Relaxed structures: Fm-3m Ag(100) on Pbam PbZrO3(001)

8 cells of Ag(100) on 1 of PbZrO3(001), with [011] along [100]; the film is strained by +2.2% and +1.8% in the plane and −2.9% along its normal. The learned potential PET-MAD placed the film on the substrate, for up to three pairs of terminations. DFT then relaxed up to 6 Å on each side of the interface, with the rest of the substrate held and the rest of the film rigid, and the same atoms of each slab alone.

The interface (48 Ag, 72 O, 24 Pb and 24 Zr atoms), relaxed in r2SCAN+rVV10:
168
Lattice="5.8805 0 0 0 11.8044 0 0 0 50.4" pbc="T T F"
Pb 0.816 1.592 7.641
Pb 3.758 4.315 7.64
O 4.185 7.847 7.945
O 1.24 9.854 7.944
Pb 1.85 7.668 7.983
Pb 4.792 10.034 7.978
O 4.606 2.264 8.108
O 1.671 3.641 8.107
O 0.28 0.316 9.534
O 3.228 5.578 9.54
O 0.258 6.092 9.776
O 3.192 11.617 9.772
Zr 4.489 7.271 9.91
Zr 1.544 10.436 9.909
Zr 4.364 1.495 10.045
Zr 1.427 4.406 10.044
O 2.529 8.52 10.05
O 5.467 9.186 10.049
O 0.034 3.013 10.549
O 2.973 2.888 10.551
Pb 1.242 1.542 12.032
Pb 4.179 4.365 12.032
O 4.12 7.146 11.974
Pb 1.685 7.46 12.042
Pb 4.629 10.252 12.044
O 1.182 10.557 11.973
O 4.71 1.018 12.053
O 1.774 4.884 12.055
O 0.182 2.816 13.816
O 3.122 3.086 13.816
O 2.759 8.718 13.816
O 5.699 8.989 13.816
Zr 4.36 1.469 14.081
Zr 1.42 4.433 14.081
Zr 4.46 7.371 14.081
Zr 1.52 10.335 14.081
O 2.94 0 14.261
O 0 5.902 14.261
O 0 0 14.468
O 2.94 5.902 14.468
Pb 1.189 1.45 16.126
O 4.562 1.858 16.126
O 1.622 4.045 16.126
Pb 4.129 4.452 16.126
Pb 1.752 7.352 16.126
O 4.259 7.76 16.126
O 1.319 9.947 16.126
Pb 4.692 10.354 16.126
O 0 0 17.784
O 2.94 5.902 17.784
O 2.94 0 17.991
O 0 5.902 17.991
Zr 4.36 1.469 18.172
Zr 1.42 4.433 18.172
Zr 4.46 7.371 18.172
Zr 1.52 10.335 18.172
O 0.182 2.816 18.437
O 3.122 3.086 18.437
O 2.759 8.718 18.437
O 5.699 8.989 18.437
O 4.705 1.11 20.223
Pb 1.231 1.52 20.223
Pb 4.172 4.382 20.223
O 1.764 4.792 20.223
O 4.116 7.013 20.223
Pb 1.709 7.422 20.223
Pb 4.649 10.284 20.223
O 1.176 10.694 20.223
O 0.182 2.816 22.009
O 3.122 3.086 22.009
O 2.759 8.718 22.009
O 5.699 8.989 22.009
Zr 4.36 1.469 22.274
Zr 1.42 4.433 22.274
Zr 4.46 7.371 22.274
Zr 1.52 10.335 22.274
O 2.94 0 22.454
O 0 5.902 22.454
O 0 0 22.661
O 2.94 5.902 22.661
Pb 1.189 1.45 24.319
O 4.562 1.858 24.319
O 1.622 4.045 24.319
Pb 4.129 4.452 24.319
Pb 1.752 7.352 24.319
O 4.259 7.76 24.319
O 1.319 9.947 24.319
Pb 4.692 10.354 24.319
O 0 0 25.977
O 2.94 5.902 25.977
O 2.94 0 26.157
O 0 5.902 26.157
Zr 4.361 1.47 26.353
Zr 1.42 4.433 26.353
Zr 4.46 7.372 26.353
Zr 1.52 10.335 26.353
O 0.16 2.833 26.654
O 3.1 3.069 26.654
O 2.781 8.736 26.654
O 5.722 8.97 26.655
O 4.624 1.133 28.418
O 1.684 4.769 28.418
O 4.198 7.034 28.418
O 1.258 10.671 28.418
Pb 1.296 1.576 28.489
Pb 4.235 4.327 28.489
Pb 1.645 7.479 28.488
Pb 4.586 10.229 28.489
O 0.076 2.915 30.146
O 3.016 2.987 30.145
O 2.865 8.817 30.144
O 5.806 8.889 30.143
Zr 4.403 1.43 30.387
Zr 1.463 4.473 30.387
Zr 4.419 7.332 30.387
Zr 1.479 10.375 30.387
O 2.942 -0.001 30.566
O 0.002 5.903 30.566
O 0.001 0 30.67
O 2.943 5.9 30.671
Ag 0.009 2.95 32.934
Ag 2.949 2.952 32.934
Ag 2.939 8.852 32.934
Ag 5.88 8.854 32.934
Ag 0.004 0 32.97
Ag 2.944 0 32.955
Ag 0.004 5.902 32.956
Ag 2.944 5.902 32.971
Ag 1.479 1.476 34.921
Ag 4.415 1.478 34.885
Ag 1.475 4.424 34.885
Ag 4.419 4.426 34.922
Ag 1.47 7.378 34.922
Ag 4.414 7.38 34.886
Ag 1.474 10.327 34.885
Ag 4.41 10.328 34.922
Ag 0.004 0 36.894
Ag 2.945 0 36.9
Ag 0.005 2.952 36.897
Ag 2.946 2.95 36.897
Ag 0.004 5.902 36.9
Ag 2.945 5.902 36.894
Ag 0.004 8.853 36.897
Ag 2.944 8.854 36.897
Ag 1.475 1.475 38.881
Ag 4.415 1.475 38.881
Ag 1.475 4.427 38.881
Ag 4.415 4.427 38.881
Ag 1.475 7.378 38.881
Ag 4.415 7.378 38.881
Ag 1.475 10.329 38.881
Ag 4.415 10.329 38.881
Ag 0.002 2.949 40.874
Ag 2.942 2.949 40.874
Ag 0.002 5.901 40.874
Ag 2.942 5.901 40.874
Ag 0.002 8.852 40.874
Ag 2.942 8.852 40.874
Ag 0.002 11.803 40.874
Ag 2.942 11.803 40.874
Ag 1.471 1.476 42.818
Ag 4.411 1.476 42.818
Ag 1.471 4.427 42.818
Ag 4.411 4.427 42.818
Ag 1.471 7.378 42.818
Ag 4.411 7.378 42.818
Ag 1.471 10.329 42.818
Ag 4.411 10.329 42.818

The strained slab of Fm-3m Ag(100) alone (48 Ag atoms), relaxed in r2SCAN+rVV10:
48
Lattice="5.8805 0 0 0 11.8044 0 0 0 23.04" pbc="T T F"
Ag 0.006 0.001 6.591
Ag 2.946 0.001 6.591
Ag 0.006 2.952 6.591
Ag 2.946 2.952 6.591
Ag 0.006 5.903 6.591
Ag 2.946 5.903 6.591
Ag 0.006 8.854 6.591
Ag 2.946 8.854 6.591
Ag 1.477 1.474 8.536
Ag 4.418 1.474 8.536
Ag 1.477 4.426 8.536
Ag 4.418 4.426 8.536
Ag 1.477 7.377 8.536
Ag 4.418 7.377 8.536
Ag 1.477 10.328 8.536
Ag 4.418 10.328 8.536
Ag 0.008 2.95 10.529
Ag 2.948 2.95 10.529
Ag 0.008 5.901 10.529
Ag 2.948 5.901 10.529
Ag 0.008 8.852 10.529
Ag 2.948 8.852 10.529
Ag 0.008 11.803 10.529
Ag 2.948 11.803 10.529
Ag 1.48 1.474 12.511
Ag 4.42 1.474 12.511
Ag 1.48 4.426 12.511
Ag 4.42 4.426 12.511
Ag 1.48 7.377 12.511
Ag 4.42 7.377 12.511
Ag 1.48 10.328 12.511
Ag 4.42 10.328 12.511
Ag 0.007 2.948 14.504
Ag 2.947 2.948 14.504
Ag 0.007 5.899 14.504
Ag 2.947 5.899 14.504
Ag 0.007 8.851 14.504
Ag 2.947 8.851 14.504
Ag 0.007 11.802 14.504
Ag 2.947 11.802 14.504
Ag 1.476 1.475 16.449
Ag 4.416 1.475 16.449
Ag 1.476 4.426 16.449
Ag 4.416 4.426 16.449
Ag 1.476 7.377 16.449
Ag 4.416 7.377 16.449
Ag 1.476 10.328 16.449
Ag 4.416 10.328 16.449

The interface (48 Ag, 72 O, 24 Pb and 24 Zr atoms), relaxed in r2SCAN+rVV10:
168
Lattice="5.8805 0 0 0 11.8044 0 0 0 48" pbc="T T F"
Pb 1.123 1.361 6.549
Pb 4.069 4.543 6.556
Pb 1.805 7.257 6.564
Pb 4.75 10.448 6.563
O 4.814 0.945 6.687
O 1.878 4.953 6.688
O 3.997 6.843 6.69
O 1.06 10.867 6.689
O 0.334 2.697 8.369
O 3.272 3.201 8.367
O 2.614 8.608 8.369
O 5.556 9.095 8.363
Zr 4.384 1.483 8.654
Zr 1.443 4.419 8.654
O 5.875 5.896 8.722
Zr 4.435 7.383 8.653
Zr 1.496 10.324 8.654
O 2.944 11.802 8.725
O 2.935 5.903 9.192
O 5.878 11.8 9.193
Pb 1.174 1.439 10.729
O 4.551 1.85 10.717
O 1.608 4.05 10.717
Pb 4.113 4.468 10.729
Pb 1.763 7.347 10.731
O 4.275 7.749 10.716
O 1.337 9.956 10.717
Pb 4.701 10.369 10.731
O 0 0 12.38
O 2.94 5.902 12.38
O 2.94 0 12.587
O 0 5.902 12.587
Zr 4.36 1.469 12.768
Zr 1.42 4.433 12.768
Zr 4.46 7.371 12.768
Zr 1.52 10.335 12.768
O 0.182 2.816 13.033
O 3.122 3.086 13.033
O 2.759 8.718 13.033
O 5.699 8.989 13.033
O 4.705 1.11 14.819
Pb 1.231 1.52 14.819
Pb 4.172 4.382 14.819
O 1.764 4.792 14.819
O 4.116 7.013 14.819
Pb 1.709 7.422 14.819
Pb 4.649 10.284 14.819
O 1.176 10.694 14.819
O 0.182 2.816 16.605
O 3.122 3.086 16.605
O 2.759 8.718 16.605
O 5.699 8.989 16.605
Zr 4.36 1.469 16.87
Zr 1.42 4.433 16.87
Zr 4.46 7.371 16.87
Zr 1.52 10.335 16.87
O 2.94 0 17.051
O 0 5.902 17.051
O 0 0 17.258
O 2.94 5.902 17.258
Pb 1.189 1.45 18.916
O 4.562 1.858 18.916
O 1.622 4.045 18.916
Pb 4.129 4.452 18.916
Pb 1.752 7.352 18.916
O 4.259 7.76 18.916
O 1.319 9.947 18.916
Pb 4.692 10.354 18.916
O 0 0 20.573
O 2.94 5.902 20.573
O 2.94 0 20.78
O 0 5.902 20.78
Zr 4.36 1.469 20.961
Zr 1.42 4.433 20.961
Zr 4.46 7.371 20.961
Zr 1.52 10.335 20.961
O 0.182 2.816 21.226
O 3.122 3.086 21.226
O 2.759 8.718 21.226
O 5.699 8.989 21.226
O 4.705 1.11 23.012
Pb 1.231 1.52 23.012
Pb 4.172 4.382 23.012
O 1.764 4.792 23.012
O 4.116 7.013 23.012
Pb 1.709 7.422 23.012
Pb 4.649 10.284 23.012
O 1.176 10.694 23.012
O 0.162 2.834 24.773
O 3.102 3.067 24.774
O 2.77 8.728 24.78
O 5.712 8.976 24.779
Zr 4.376 1.476 25.052
Zr 1.435 4.425 25.051
Zr 4.449 7.375 25.05
Zr 1.508 10.333 25.052
O 0.007 5.908 25.252
O 2.95 11.796 25.252
O 0.004 0.001 25.488
O 2.943 5.901 25.487
O 4.47 1.821 27.113
O 1.529 4.079 27.112
O 4.345 7.729 27.111
O 1.413 9.976 27.112
Pb 1.291 1.379 27.201
Pb 4.231 4.524 27.195
Pb 1.656 7.275 27.162
Pb 4.589 10.437 27.167
O 2.935 5.906 28.763
O 5.877 11.799 28.764
O 2.932 0.007 28.905
O 5.869 5.892 28.91
Zr 4.369 1.519 29.082
Zr 1.428 4.385 29.08
Zr 4.452 7.428 29.078
Zr 1.511 10.277 29.078
O 0.084 2.862 29.3
O 3.022 3.036 29.301
O 2.879 8.785 29.317
O 5.819 8.919 29.314
Ag 2.945 0 31.625
Ag 0.01 2.935 31.649
Ag 2.949 2.965 31.649
Ag 0.004 5.899 31.625
Ag 2.945 5.901 31.631
Ag 0.005 11.803 31.63
Ag 2.944 8.84 31.657
Ag 0.004 8.864 31.656
Ag 1.482 1.475 33.612
Ag 4.413 1.474 33.575
Ag 1.473 4.425 33.575
Ag 4.422 4.424 33.612
Ag 1.47 7.375 33.614
Ag 4.419 7.374 33.578
Ag 1.479 10.33 33.578
Ag 4.411 10.328 33.614
Ag 0.006 -0.001 35.585
Ag 2.947 -0.001 35.591
Ag 0.007 2.946 35.589
Ag 2.947 2.952 35.589
Ag 0.006 5.9 35.591
Ag 2.946 5.9 35.585
Ag 2.946 8.849 35.589
Ag 0.005 8.854 35.589
Ag 1.476 1.474 37.572
Ag 4.417 1.474 37.572
Ag 1.476 4.425 37.572
Ag 4.417 4.425 37.572
Ag 1.476 7.376 37.572
Ag 4.417 7.376 37.572
Ag 1.476 10.327 37.572
Ag 4.417 10.327 37.572
Ag 0.004 2.948 39.566
Ag 2.944 2.948 39.566
Ag 0.004 5.899 39.566
Ag 2.944 5.899 39.566
Ag 0.004 8.85 39.566
Ag 2.944 8.85 39.566
Ag 0.004 11.801 39.566
Ag 2.944 11.801 39.566
Ag 1.473 1.474 41.51
Ag 4.413 1.474 41.51
Ag 1.473 4.425 41.51
Ag 4.413 4.425 41.51
Ag 1.473 7.376 41.51
Ag 4.413 7.376 41.51
Ag 1.473 10.328 41.51
Ag 4.413 10.328 41.51

The interface (48 Ag, 72 O, 24 Pb and 24 Zr atoms), relaxed in r2SCAN+rVV10:
168
Lattice="5.8805 0 0 0 11.8044 0 0 0 50.4" pbc="T T F"
O 0.055 2.835 7.603
O 2.994 3.064 7.604
O 2.888 8.742 7.601
O 5.832 8.959 7.591
O 2.938 0.002 7.877
Zr 4.312 1.585 7.904
Zr 1.372 4.317 7.906
O 5.872 5.895 7.883
Zr 4.505 7.492 7.904
Zr 1.564 10.216 7.907
O 2.937 5.903 8.187
O 0.001 11.802 8.187
Pb 1.255 1.322 9.703
Pb 4.201 4.589 9.699
Pb 1.68 7.224 9.711
Pb 4.617 10.495 9.718
O 4.401 1.775 9.844
O 1.453 4.12 9.845
O 4.426 7.681 9.845
O 1.484 10.019 9.847
O 0.002 0 11.442
O 2.937 5.905 11.439
O 5.878 5.901 11.78
O 2.945 11.802 11.778
Zr 4.368 1.481 11.921
Zr 1.427 4.426 11.92
Zr 4.452 7.381 11.92
Zr 1.513 10.328 11.92
O 0.182 2.816 12.177
O 3.122 3.086 12.177
O 2.759 8.718 12.177
O 5.699 8.989 12.177
O 4.705 1.11 13.963
Pb 1.231 1.52 13.963
Pb 4.172 4.382 13.963
O 1.764 4.792 13.963
O 4.116 7.013 13.963
Pb 1.709 7.422 13.963
Pb 4.649 10.284 13.963
O 1.176 10.694 13.963
O 0.182 2.816 15.749
O 3.122 3.086 15.749
O 2.759 8.718 15.749
O 5.699 8.989 15.749
Zr 4.36 1.469 16.015
Zr 1.42 4.433 16.015
Zr 4.46 7.371 16.015
Zr 1.52 10.335 16.015
O 2.94 0 16.195
O 0 5.902 16.195
O 0 0 16.402
O 2.94 5.902 16.402
Pb 1.189 1.45 18.06
O 4.562 1.858 18.06
O 1.622 4.045 18.06
Pb 4.129 4.452 18.06
Pb 1.752 7.352 18.06
O 4.259 7.76 18.06
O 1.319 9.947 18.06
Pb 4.692 10.354 18.06
O 0 0 19.718
O 2.94 5.902 19.718
O 2.94 0 19.925
O 0 5.902 19.925
Zr 4.36 1.469 20.105
Zr 1.42 4.433 20.105
Zr 4.46 7.371 20.105
Zr 1.52 10.335 20.105
O 0.182 2.816 20.37
O 3.122 3.086 20.37
O 2.759 8.718 20.37
O 5.699 8.989 20.37
O 4.705 1.11 22.156
Pb 1.231 1.52 22.156
Pb 4.172 4.382 22.156
O 1.764 4.792 22.156
O 4.116 7.013 22.156
Pb 1.709 7.422 22.156
Pb 4.649 10.284 22.156
O 1.176 10.694 22.156
O 0.182 2.816 23.942
O 3.122 3.086 23.942
O 2.759 8.718 23.942
O 5.699 8.989 23.942
Zr 4.36 1.469 24.207
Zr 1.42 4.433 24.207
Zr 4.46 7.371 24.207
Zr 1.52 10.335 24.207
O 2.94 0 24.388
O 0 5.902 24.388
O 0 0 24.595
O 2.94 5.902 24.595
Pb 1.78 7.349 26.249
Pb 4.721 10.358 26.248
Pb 1.159 1.448 26.253
O 4.562 1.837 26.256
O 1.623 4.065 26.256
Pb 4.099 4.454 26.252
O 4.258 7.738 26.256
O 1.317 9.968 26.256
O 2.935 5.905 27.881
O 5.874 11.8 27.881
O 2.933 0.007 28.254
Zr 4.364 1.499 28.322
Zr 1.425 4.402 28.322
O 5.875 5.897 28.254
Zr 4.455 7.401 28.322
Zr 1.514 10.305 28.322
O 0.233 2.764 28.528
O 3.173 3.138 28.529
O 2.716 8.676 28.532
O 5.656 9.03 28.533
O 4.801 1.044 30.327
Pb 1.213 1.313 30.267
Pb 4.153 4.588 30.267
O 1.861 4.856 30.327
O 4.017 6.943 30.327
Pb 1.726 7.216 30.264
Pb 4.666 10.491 30.264
O 1.076 10.762 30.327
Ag 4.449 1.435 32.778
Ag 1.509 4.459 32.778
Ag 4.354 7.336 32.778
Ag 1.412 10.36 32.777
Ag 1.523 1.532 33.065
Ag 4.464 4.359 33.065
Ag 1.399 7.435 33.062
Ag 4.336 10.261 33.061
Ag 0.028 2.936 34.924
Ag 2.968 2.954 34.924
Ag 2.931 5.896 34.881
Ag 5.871 5.897 34.898
Ag 2.894 8.838 34.923
Ag 5.833 8.857 34.922
Ag 2.931 11.797 34.898
Ag 5.87 11.797 34.88
Ag 1.471 1.463 36.908
Ag 4.411 1.463 36.896
Ag 1.47 4.426 36.896
Ag 4.412 4.426 36.908
Ag 1.45 7.366 36.908
Ag 4.391 7.366 36.896
Ag 1.45 10.328 36.896
Ag 4.39 10.328 36.908
Ag 2.931 2.945 38.892
Ag 5.871 2.945 38.892
Ag 2.931 5.896 38.892
Ag 5.871 5.896 38.892
Ag 2.931 8.847 38.892
Ag 5.871 8.847 38.892
Ag 2.931 11.798 38.892
Ag 5.871 11.798 38.892
Ag 1.458 1.467 40.885
Ag 4.398 1.467 40.885
Ag 1.458 4.418 40.885
Ag 4.398 4.418 40.885
Ag 1.458 7.37 40.885
Ag 4.398 7.37 40.885
Ag 1.458 10.321 40.885
Ag 4.398 10.321 40.885
Ag 2.927 2.945 42.83
Ag 5.867 2.945 42.83
Ag 2.927 5.896 42.83
Ag 5.867 5.896 42.83
Ag 2.927 8.847 42.83
Ag 5.867 8.847 42.83
Ag 2.927 11.798 42.83
Ag 5.867 11.798 42.83

The slab of Pbam PbZrO3(001) alone (72 O, 24 Pb and 24 Zr atoms), relaxed in r2SCAN+rVV10:
120
Lattice="5.8805 0 0 0 11.8044 0 0 0 35.84" pbc="T T F"
O 0.055 2.835 6.514
O 2.994 3.064 6.516
O 2.888 8.742 6.512
O 5.832 8.959 6.502
O 2.938 0.002 6.789
Zr 4.312 1.585 6.816
Zr 1.372 4.317 6.818
O 5.872 5.895 6.794
Zr 4.505 7.492 6.816
Zr 1.564 10.216 6.819
O 2.937 5.903 7.099
O 0.001 11.802 7.099
Pb 1.255 1.322 8.614
Pb 4.201 4.589 8.611
Pb 1.68 7.224 8.623
Pb 4.617 10.495 8.63
O 4.401 1.775 8.756
O 1.453 4.12 8.757
O 4.426 7.681 8.756
O 1.484 10.019 8.758
O 0.002 0 10.353
O 2.937 5.905 10.35
O 5.878 5.901 10.692
O 2.945 11.802 10.689
Zr 4.368 1.481 10.832
Zr 1.427 4.426 10.831
Zr 4.452 7.381 10.831
Zr 1.513 10.328 10.832
O 0.182 2.816 11.089
O 3.122 3.086 11.089
O 2.759 8.718 11.089
O 5.699 8.989 11.089
O 4.705 1.11 12.875
Pb 1.231 1.52 12.875
Pb 4.172 4.382 12.875
O 1.764 4.792 12.875
O 4.116 7.013 12.875
Pb 1.709 7.422 12.875
Pb 4.649 10.284 12.875
O 1.176 10.694 12.875
O 0.182 2.816 14.661
O 3.122 3.086 14.661
O 2.759 8.718 14.661
O 5.699 8.989 14.661
Zr 4.36 1.469 14.926
Zr 1.42 4.433 14.926
Zr 4.46 7.371 14.926
Zr 1.52 10.335 14.926
O 2.94 0 15.106
O 0 5.902 15.106
O 0 0 15.313
O 2.94 5.902 15.313
Pb 1.189 1.45 16.971
O 4.562 1.858 16.971
O 1.622 4.045 16.971
Pb 4.129 4.452 16.971
Pb 1.752 7.352 16.971
O 4.259 7.76 16.971
O 1.319 9.947 16.971
Pb 4.692 10.354 16.971
O 0 0 18.629
O 2.94 5.902 18.629
O 2.94 0 18.836
O 0 5.902 18.836
Zr 4.36 1.469 19.017
Zr 1.42 4.433 19.017
Zr 4.46 7.371 19.017
Zr 1.52 10.335 19.017
O 0.182 2.816 19.282
O 3.122 3.086 19.282
O 2.759 8.718 19.282
O 5.699 8.989 19.282
O 4.705 1.11 21.068
Pb 1.231 1.52 21.068
Pb 4.172 4.382 21.068
O 1.764 4.792 21.068
O 4.116 7.013 21.068
Pb 1.709 7.422 21.068
Pb 4.649 10.284 21.068
O 1.176 10.694 21.068
O 0.182 2.816 22.854
O 3.122 3.086 22.854
O 2.759 8.718 22.854
O 5.699 8.989 22.854
Zr 4.36 1.469 23.119
Zr 1.42 4.433 23.119
Zr 4.46 7.371 23.119
Zr 1.52 10.335 23.119
O 2.94 0 23.299
O 0 5.902 23.299
O 0 0 23.506
O 2.94 5.902 23.506
Pb 1.769 7.346 25.145
Pb 4.709 10.363 25.147
Pb 1.171 1.446 25.154
O 4.563 1.852 25.171
O 1.619 4.051 25.172
Pb 4.111 4.457 25.156
O 4.258 7.751 25.171
O 1.321 9.955 25.171
O 2.93 5.908 26.719
O 5.875 11.799 26.719
O 2.937 0.005 27.194
Zr 4.391 1.481 27.235
Zr 1.45 4.421 27.235
O 5.864 5.885 27.195
Zr 4.428 7.385 27.233
Zr 1.49 10.323 27.234
O 0.355 2.684 27.499
O 3.295 3.217 27.496
O 2.599 8.599 27.504
O 5.541 9.106 27.502
O 4.826 0.956 29.192
O 1.889 4.95 29.191
O 3.995 6.857 29.193
O 1.052 10.854 29.191
Pb 1.149 1.343 29.301
Pb 4.096 4.562 29.293
Pb 1.795 7.246 29.299
Pb 4.73 10.463 29.293
